Relaxed crystal structures

Li4MgTe3 (Ibca), relaxed in r2SCAN:
{"group": "Ibca", "cell": {"a": 6.579, "b": 13.093, "c": 19.393}, "sites": [["Li", "8c", 0.0339, 0, 0.25], ["Li", "8e", 0, 0.25, 0.2364], ["Li", "16f", 0.0145, 0.016, 0.0857], ["Mg", "8e", 0, 0.25, 0.4217], ["Te", "8d", 0.25, 0.3788, 0], ["Te", "16f", 0.2153, 0.1228, 0.8315]]}

Li3Mg2SbTe2 (I-4m2), relaxed in r2SCAN:
{"group": "I-4m2", "cell": {"a": 4.655, "c": 19.619}, "sites": [["Sb", "2a", 0, 0, 0], ["Te", "4e", 0, 0, 0.3344], ["Mg", "4f", 0, 0.5, 0.0848], ["Li", "4f", 0, 0.5, 0.9156], ["Li", "2d", 0, 0.5, 0.75]]}

Li3Mg2BiTe2 (I-4m2), relaxed in r2SCAN:
{"group": "I-4m2", "cell": {"a": 4.676, "c": 20.148}, "sites": [["Bi", "2a", 0, 0, 0], ["Te", "4e", 0, 0, 0.336], ["Mg", "4f", 0, 0.5, 0.0819], ["Li", "4f", 0, 0.5, 0.9089], ["Li", "2c", 0, 0.5, 0.25]]}

Li2Mg2AlP3 (Imm2), relaxed in r2SCAN:
{"group": "Imm2", "cell": {"a": 4.067, "b": 12.278, "c": 5.978}, "sites": [["Al", "2a", 0, 0, 0], ["Mg", "4d", 0, 0.3486, 1.0209], ["P", "2b", 0, 0.5, 0.7271], ["P", "4d", 0, 0.1644, 0.7839], ["Li", "4d", 0, 0.3261, 0.5205]]}

Li3Mg2SbTe2 (P3m1), relaxed in r2SCAN:
{"group": "P3m1", "cell": {"a": 4.641, "c": 11.373}, "sites": [["Sb", "1a", 0, 0, 0], ["Te", "1b", "1/3", "2/3", 0.3331], ["Te", "1c", "2/3", "1/3", 0.6707], ["Mg", "1b", "1/3", "2/3", 0.085], ["Mg", "1a", 0, 0, 0.7463], ["Li", "1c", "2/3", "1/3", 0.4251], ["Li", "1a", 0, 0, 0.2575], ["Li", "1c", "2/3", "1/3", 0.9182]]}

Li3Mg2SbTe2 (P63mc), relaxed in r2SCAN:
{"group": "P6_3mc", "cell": {"a": 4.644, "c": 22.723}, "sites": [["Te", "2a", 0, 0, 0], ["Mg", "2b", "1/3", "2/3", 0.0374], ["Li", "2a", 0, 0, 0.1237], ["Sb", "2b", "1/3", "2/3", 0.1645], ["Mg", "2b", "1/3", "2/3", 0.7069], ["Li", "2b", "1/3", "2/3", 0.2933], ["Te", "2b", "1/3", "2/3", 0.8312], ["Li", "2a", 0, 0, 0.3771]]}

Li3Mg2SbTe2 (R3m), relaxed in r2SCAN:
{"group": "R3m", "cell": {"a": 4.615, "c": 33.391}, "sites": [["Te", "3a", 0, 0, 0], ["Mg", "3a", 0, 0, 0.6947], ["Li", "3a", 0, 0, 0.0853], ["Sb", "3a", 0, 0, 0.7804], ["Mg", "3a", 0, 0, 0.4763], ["Li", "3a", 0, 0, 0.8691], ["Te", "3a", 0, 0, 0.5605], ["Li", "3a", 0, 0, 0.2629]]}
